Relaxed surfaces of ScZn3 (Pm-3m)

Miller indices refer to the conventional cell with roughly a = 4.0 Å. A slab's termination, or an adsorbate's site, needn't be the most stable one. Unless it was free, the lattice is the bulk crystal's, which may come from another functional.

A (100) slab (4 Sc and 12 Zn atoms), relaxed in r2SCAN with the first 8 atoms held:
16
Lattice="4.0346 0 0 0 4.0346 0 0 0 29.0212" pbc="T T F"
Sc 0 0 11.485
Zn 2.017 2.017 11.485
Zn 2.017 0 13.502
Zn 0 2.017 13.502
Sc 0 0 15.519
Zn 2.017 2.017 15.519
Zn 2.017 0 17.537
Zn 0 2.017 17.537
Sc 0 0 7.462
Zn 2.017 2.017 7.833
Zn 2.017 0 9.508
Zn 0 2.017 9.508
Zn 2.017 2.017 19.408
Sc 0 0 19.575
Zn 2.017 0 21.471
Zn 0 2.017 21.471

A (111) slab (7 Sc and 21 Zn atoms), relaxed in r2SCAN:
28
Lattice="5.7058 0 0 2.8529 4.9414 0 0 0 28.8764" pbc="T T F"
Sc 5.706 3.294 7.467
Zn 1.312 0.757 7.579
Zn 4.394 0.757 7.579
Zn 2.853 3.426 7.579
Sc 2.853 1.647 9.719
Zn 5.706 1.699 9.837
Zn 4.324 4.092 9.837
Zn 7.088 4.092 9.837
Sc 0 0 12.122
Zn 2.853 0.014 12.103
Zn 1.439 2.464 12.103
Zn 4.267 2.464 12.103
Zn 1.426 0.824 14.438
Zn 4.279 0.824 14.438
Zn 2.853 3.294 14.438
Sc 5.706 3.294 14.438
Sc 2.853 1.647 16.754
Zn 5.706 1.633 16.773
Zn 4.267 4.125 16.773
Zn 7.144 4.125 16.773
Zn 4.324 2.496 19.039
Zn 7.088 2.496 19.039
Zn 5.706 4.89 19.039
Sc 0 0 19.158
Zn 1.541 0.89 21.298
Zn 4.165 0.89 21.298
Zn 2.853 3.162 21.298
Sc 5.706 3.294 21.409

A (221) slab (8 Sc and 24 Zn atoms), relaxed in r2SCAN with the first 10 atoms held:
32
Lattice="5.7058 0 0 2.8529 8.5588 0 0 0 25.659" pbc="T T F"
Zn 1.426 4.279 11.485
Zn 4.279 4.279 11.485
Zn 2.853 1.902 12.157
Sc 5.706 1.902 12.157
Zn 4.279 8.083 12.83
Zn 7.132 8.083 12.83
Zn 2.853 5.706 13.502
Sc 5.706 5.706 13.502
Zn 1.426 3.328 14.174
Zn 4.279 3.328 14.174
Zn 2.983 7.198 8.067
Sc 5.828 7.814 8.154
Zn 5.334 1.023 8.312
Zn 4.468 5.283 8.89
Zn 7.086 5.264 8.858
Sc 2.96 2.754 9.347
Zn 5.809 3.159 9.492
Zn 1.442 0.477 10.189
Zn 4.059 0.392 10.431
Sc 2.83 6.655 10.787
Zn 5.676 6.673 10.849
Zn 5.676 0.935 14.81
Sc 2.83 0.953 14.872
Zn 4.059 7.216 15.228
Zn 7.148 7.131 15.47
Zn 5.809 4.448 16.167
Sc 2.96 4.853 16.312
Zn 1.38 2.343 16.801
Zn 4.468 2.325 16.769
Zn 5.334 6.585 17.347
Sc 2.975 8.353 17.505
Zn 2.983 0.41 17.592

A (211) slab (14 Sc and 42 Zn atoms), relaxed in r2SCAN:
56
Lattice="5.7058 0 0 0 13.9764 0 0 0 26.4299" pbc="T T F"
Sc 2.853 11.625 7.647
Zn 0 12.084 7.923
Zn 1.488 0.083 8.377
Zn 4.218 0.083 8.377
Zn 1.283 6.943 8.527
Zn 4.423 6.943 8.527
Sc 0 2.417 9.021
Sc 0 9.426 9.045
Zn 2.853 2.382 9.228
Zn 2.853 9.425 9.35
Zn 1.561 4.646 9.796
Zn 4.145 4.646 9.796
Zn 1.476 11.628 10.082
Zn 4.23 11.628 10.082
Zn 0 0.004 10.733
Sc 2.853 0.017 10.781
Sc 2.853 7.026 10.782
Zn 0 7.272 11.022
Zn 1.365 2.313 11.533
Zn 4.341 2.313 11.533
Zn 1.456 9.369 11.666
Zn 4.25 9.369 11.666
Sc 0 4.715 12.209
Zn 2.853 4.715 12.42
Zn 2.853 11.621 12.471
Sc 0 11.68 12.485
Zn 1.426 0 13.215
Zn 4.279 0 13.215
Zn 1.426 6.988 13.215
Zn 4.279 6.988 13.215
Sc 2.853 2.296 13.945
Zn 0 2.356 13.959
Zn 0 9.262 14.01
Sc 2.853 9.261 14.221
Zn 1.397 4.607 14.764
Zn 4.308 4.607 14.764
Zn 1.488 11.664 14.897
Zn 4.218 11.664 14.897
Zn 2.853 6.704 15.408
Sc 0 6.95 15.648
Sc 0 13.959 15.649
Zn 2.853 13.972 15.697
Zn 1.377 2.349 16.347
Zn 4.329 2.349 16.347
Zn 1.292 9.331 16.634
Zn 4.413 9.331 16.634
Zn 0 4.551 17.08
Zn 0 11.594 17.202
Sc 2.853 4.551 17.384
Sc 2.853 11.559 17.409
Zn 1.57 7.033 17.903
Zn 4.136 7.033 17.903
Zn 1.365 13.893 18.053
Zn 4.341 13.893 18.053
Zn 2.853 1.892 18.507
Sc 0 2.351 18.783
